Relaxed structures from a DFT study of the aqueous equilibrium [Al(H2O)6]³⁺ + C2H6O2 ⇌ [Al(C2H6O2)(H2O)5]³⁺ + H2O; ligand, in any protonation state: ethylene glycol

They can include metastable forms and fragments. Learned potentials proposed many of the starting structures.

A dissolved species (1 Al, 2 C, 16 H and 7 O atoms, charge +3, singlet), relaxed in B3LYP-D4 in a continuum of water:
26
pbc="F F F"
Al 0.024 -0.531 0.911
O -0.557 2.27 -1.384
C -0.271 1.37 -2.465
C 0.696 0.308 -2.002
O 0.097 -0.579 -1.011
H -1.202 0.907 -2.832
H 0.201 1.919 -3.296
H 1.008 -0.312 -2.852
H 1.58 0.744 -1.524
O -0.038 -0.585 2.819
O -1.573 -1.575 0.879
O -1.007 1.038 0.845
O 1.074 -2.121 0.945
O 1.634 0.476 1.032
H -1.202 2.933 -1.676
H -0.557 -1.164 -1.433
H -0.869 -0.774 3.288
H 0.474 0.045 3.355
H -1.574 -2.53 0.695
H -2.419 -1.204 0.574
H -1.072 1.614 1.625
H -0.921 1.615 0.015
H 1.09 -2.712 1.717
H 1.217 -2.658 0.147
H 2.498 0.084 0.816
H 1.667 1.423 0.813

A dissolved species (1 Al, 2 C, 14 H and 6 O atoms, charge +3, singlet), relaxed in B3LYP-D4 in a continuum of water:
23
pbc="F F F"
Al -0.365 -0.053 0.497
O 0.291 -0.97 -1.049
C 1.02 -0.174 -2.027
C 1.749 0.857 -1.192
O 0.807 1.329 -0.182
H 1.718 -0.822 -2.572
H 0.296 0.284 -2.714
H 2.094 1.706 -1.791
H 2.588 0.413 -0.641
O 1.085 -0.787 1.493
O -0.845 1.063 1.936
O -1.458 -1.481 1.044
O -1.83 0.652 -0.509
H -1.39 0.734 2.672
H 1.093 -0.762 2.465
H -2.119 0.23 -1.336
H -1.175 -2.214 1.617
H 0.376 2.157 -0.461
H -0.193 -1.713 -1.448
H 1.517 -1.612 1.211
H -2.383 -1.615 0.779
H -0.258 1.759 2.28
H -2.616 1.022 -0.072

A dissolved species (1 Al, 2 C, 16 H and 7 O atoms, charge +3, singlet), relaxed in B3LYP-D4 in a continuum of water:
26
pbc="F F F"
Al -0.77 -0.146 0.714
O 0.098 1.049 -0.52
C 1.49 1.216 -0.923
C 1.835 0.372 -2.126
O 1.794 -1.018 -1.773
H 2.094 0.942 -0.05
H 1.642 2.278 -1.154
H 2.851 0.646 -2.453
H 1.131 0.576 -2.95
O -1.315 1.379 1.722
O -2.383 0.002 -0.295
O -1.715 -1.248 1.954
O 0.783 -0.308 1.801
O -0.256 -1.621 -0.326
H -0.492 1.472 -1.168
H 1.962 -1.558 -2.561
H -0.854 2.231 1.64
H -1.651 1.301 2.631
H -2.476 -0.41 -1.171
H -2.95 0.792 -0.265
H -2.538 -1.698 1.699
H -1.247 -1.813 2.593
H 1.118 0.435 2.332
H 1.543 -0.852 1.531
H 0.543 -1.507 -0.941
H -0.236 -2.513 0.059

A dissolved species (1 Al, 2 C, 14 H and 6 O atoms, charge +3, singlet), relaxed in B3LYP-D4 in a continuum of water:
23
pbc="F F F"
Al 0.202 0.331 -0.481
O 0.32 -1.373 0.379
C -0.634 -1.644 1.446
C -0.876 -0.291 2.08
O -1.001 0.676 0.994
H -1.547 -2.061 0.998
H -0.191 -2.352 2.157
H -1.789 -0.276 2.685
H -0.018 0.037 2.679
O 1.402 -0.136 -1.852
O 1.663 0.92 0.592
O -0.083 2.079 -1.123
O -1.244 -0.278 -1.566
H 0.579 -2.174 -0.11
H -1.935 0.827 0.762
H 2.367 -0.029 -1.812
H 1.154 -0.517 -2.711
H 2.303 0.289 0.963
H 2.136 1.747 0.395
H 0.453 2.447 -1.848
H -0.357 2.812 -0.543
H -1.499 0.192 -2.379
H -1.405 -1.227 -1.706

A dissolved species (1 Al, 2 C, 14 H and 6 O atoms, charge +3, singlet), relaxed in B3LYP-D4 in a continuum of water:
23
pbc="F F F"
Al 0.202 0.345 -0.489
O 0.318 -1.359 0.37
C -0.635 -1.627 1.438
C -0.875 -0.272 2.072
O -1.003 0.692 0.984
H -1.549 -2.045 0.993
H -0.191 -2.334 2.15
H -1.787 -0.257 2.678
H -0.015 0.056 2.667
O 1.402 -0.114 -1.874
O 1.661 0.936 0.585
O -0.071 2.092 -1.14
O -1.249 -0.256 -1.572
H 0.574 -2.161 -0.119
H -1.937 0.836 0.749
H 2.362 -0.18 -1.732
H 1.157 -0.718 -2.597
H 2.306 0.308 0.952
H 2.125 1.771 0.4
H 0.468 2.453 -1.866
H -0.337 2.828 -0.562
H -1.502 0.209 -2.388
H -1.425 -1.204 -1.7

A dissolved species with 12 outer waters (1 Al, 2 C, 40 H and 19 O atoms, charge +3, singlet), relaxed in B3LYP-D4 in a continuum of water:
62
pbc="F F F"
Al 0.062 -0.598 0.131
O -0.531 2.462 -1.801
C -0.238 1.721 -2.99
C 0.628 0.521 -2.669
O -0.037 -0.41 -1.79
H -1.18 1.394 -3.461
H 0.307 2.355 -3.709
H 0.876 -0.002 -3.603
H 1.556 0.823 -2.174
O 0.07 -0.776 2.043
O -1.421 -1.779 0.092
O -1.108 0.927 0.27
O 1.245 -2.072 -0.062
O 1.561 0.52 0.212
H -1.183 3.179 -2.01
H -0.818 -0.83 -2.275
H -0.825 -0.85 2.497
H 0.598 -0.11 2.567
H -1.467 -2.564 -0.523
H -2.33 -1.413 0.231
H -0.996 1.51 1.075
H -1.01 1.539 -0.518
H 1.387 -2.658 0.733
H 1.251 -2.636 -0.879
H 2.482 0.217 0.417
H 1.51 1.519 0.261
O -2.301 -0.858 3.199
H -2.534 -1.721 3.573
H -2.917 -0.727 2.444
O 1.266 3.143 0.238
H 0.607 3.203 0.962
H 0.719 3.09 -0.578
O -2.304 4.402 -2.407
H -2.08 5.257 -2.005
H -3.2 4.209 -2.087
O -0.598 2.585 2.278
H -1.269 3.02 2.825
H 0.018 2.117 2.893
O 3.441 2.287 2.252
H 3.814 1.515 1.777
H 2.966 2.784 1.564
O -1.471 -3.754 -1.675
H -1.873 -4.621 -1.516
H -0.527 -3.909 -1.916
O 1.507 -3.263 2.294
H 0.946 -2.529 2.612
H 0.986 -4.066 2.451
O 1.208 -3.663 -2.233
H 1.413 -3.242 -3.084
H 1.792 -4.437 -2.181
O 1.331 1.096 3.472
H 2.149 1.522 3.096
H 1.498 0.955 4.416
O -1.973 -1.502 -3.153
H -2.835 -1.103 -2.959
H -2.001 -2.396 -2.744
O 4.073 -0.098 0.873
H 4.196 -0.896 1.413
H 4.719 -0.174 0.152
O -3.583 -0.363 0.774
H -4.482 -0.282 0.423
H -3.094 0.433 0.491

A dissolved species with 12 outer waters (1 Al, 2 C, 38 H and 18 O atoms, charge +3, singlet), relaxed in B3LYP-D4 in a continuum of water:
59
pbc="F F F"
Al 0.12 -0.584 0.334
O 0.457 -2.209 1.336
C -0.729 -2.79 1.922
C -1.573 -1.62 2.392
O -1.504 -0.622 1.357
H -1.254 -3.377 1.155
H -0.445 -3.441 2.76
H -2.616 -1.919 2.555
H -1.166 -1.181 3.315
O 1.777 -0.728 -0.563
O 0.93 0.395 1.757
O -0.345 1.027 -0.499
O -0.714 -1.624 -1.021
H 0.989 -2.916 0.833
H -2.386 -0.296 0.999
H 2.561 -0.213 -0.224
H 1.786 -0.687 -1.561
H 1.679 -0.038 2.244
H 1.252 1.304 1.51
H -0.439 1.052 -1.489
H -0.998 1.69 -0.108
H -1.516 -1.285 -1.504
H -0.216 -2.257 -1.605
O -0.7 0.875 -3.141
H -0.856 1.671 -3.672
H -1.572 0.43 -3.038
O 1.583 -0.665 -3.218
H 0.786 -0.094 -3.341
H 2.283 -0.289 -3.772
O 3.143 -0.641 2.884
H 3.209 -1.609 2.914
H 3.405 -0.337 3.768
O -2.034 2.735 0.519
H -2.178 3.508 -0.08
H -1.525 3.073 1.297
O -2.851 -0.521 -2.175
H -3.534 -1.068 -2.591
H -3.261 -0.121 -1.371
O -0.361 3.603 2.516
H -0.446 3.125 3.355
H 0.516 3.346 2.172
O 3.808 0.648 0.522
H 3.819 0.193 1.395
H 4.707 0.578 0.165
O 0.827 -3.191 -2.526
H 0.459 -3.781 -3.201
H 1.209 -2.417 -3.002
O -3.567 0.518 0.277
H -3.194 1.425 0.414
H -4.448 0.51 0.682
O 2.033 2.736 1.008
H 2.833 2.204 0.797
H 1.668 2.983 0.143
O 1.7 -4.017 -0.032
H 1.498 -3.781 -0.968
H 2.665 -3.969 0.045
O -2.447 4.867 -1.151
H -1.671 5.076 -1.696
H -3.16 4.718 -1.792
